Relaxed crystal structures

HoCu4Ag (F-43m), relaxed in r2SCAN:
{"group": "F-43m", "cell": {"a": 7.053}, "sites": [["Ho", "4a", 0, 0, 0], ["Cu", "16e", 0.6241, 0.6241, 0.6241], ["Ag", "4c", 0.25, 0.25, 0.25]]}

HoCu4Al (Cmmm), relaxed in r2SCAN:
{"group": "Cmmm", "cell": {"a": 5.043, "b": 8.605, "c": 4.116}, "sites": [["Ho", "2a", 0, 0, 0], ["Cu", "4i", 0, 0.3324, 0], ["Cu", "4f", 0.25, 0.25, 0.5], ["Al", "2c", 0.5, 0, 0.5]]}

NiCu4Al (P-6), relaxed in r2SCAN:
{"group": "P-6", "cell": {"a": 4.399, "c": 4.152}, "sites": [["Ni", "1a", 0, 0, 0], ["Al", "1c", "1/3", "2/3", 0], ["Cu", "1e", "2/3", "1/3", 0], ["Cu", "3k", 0.3304, 0.0034, 0.5]]}

NiCu4Zn (P-6), relaxed in r2SCAN:
{"group": "P-6", "cell": {"a": 4.375, "c": 4.166}, "sites": [["Ni", "1a", 0, 0, 0], ["Zn", "1c", "1/3", "2/3", 0], ["Cu", "1e", "2/3", "1/3", 0], ["Cu", "3k", 0.3302, 0.004, 0.5]]}

NiCu4Zn (C2), relaxed in r2SCAN:
{"group": "C2", "cell": {"a": 4.378, "b": 7.603, "c": 4.39, "beta": 109}, "sites": [["Ni", "2a", 0, 0, 0], ["Zn", "2a", 0, 0.3337, 0], ["Cu", "2a", 0, 0.6679, 0], ["Cu", "2b", 0, 0.1642, 0.5], ["Cu", "2b", 0, 0.502, 0.5], ["Cu", "2b", 0, 0.8351, 0.5]]}

NiCu4Zn (C2), relaxed in r2SCAN:
{"group": "C2", "cell": {"a": 4.374, "b": 7.593, "c": 8.46, "beta": 100.57}, "sites": [["Ni", "4c", 0.8721, 0, 0.1244], ["Zn", "4c", 0.8685, 0.3347, 0.1262], ["Cu", "4c", 0.8723, 0.6657, 0.1257], ["Cu", "4c", 0.6271, 0.0006, 0.376], ["Cu", "4c", 0.6223, 0.3337, 0.3753], ["Cu", "4c", 0.6242, 0.6661, 0.375]]}

NiCu4Zn (Cmmm), relaxed in r2SCAN:
{"group": "Cmmm", "cell": {"a": 3.585, "b": 10.885, "c": 3.534}, "sites": [["Ni", "2a", 0, 0, 0], ["Zn", "2c", 0.5, 0, 0.5], ["Cu", "4i", 0, 0.3321, 0], ["Cu", "4j", 0, 0.1664, 0.5]]}

NiCu4Zn (Pmma), relaxed in r2SCAN:
{"group": "Pmma", "cell": {"a": 3.613, "b": 3.514, "c": 10.865}, "sites": [["Ni", "2e", 0.25, 0, 0.0839], ["Zn", "2f", 0.25, 0.5, 0.9148], ["Cu", "2e", 0.25, 0, 0.7481], ["Cu", "2f", 0.25, 0.5, 0.2522], ["Cu", "2e", 0.25, 0, 0.4169], ["Cu", "2f", 0.25, 0.5, 0.582]]}
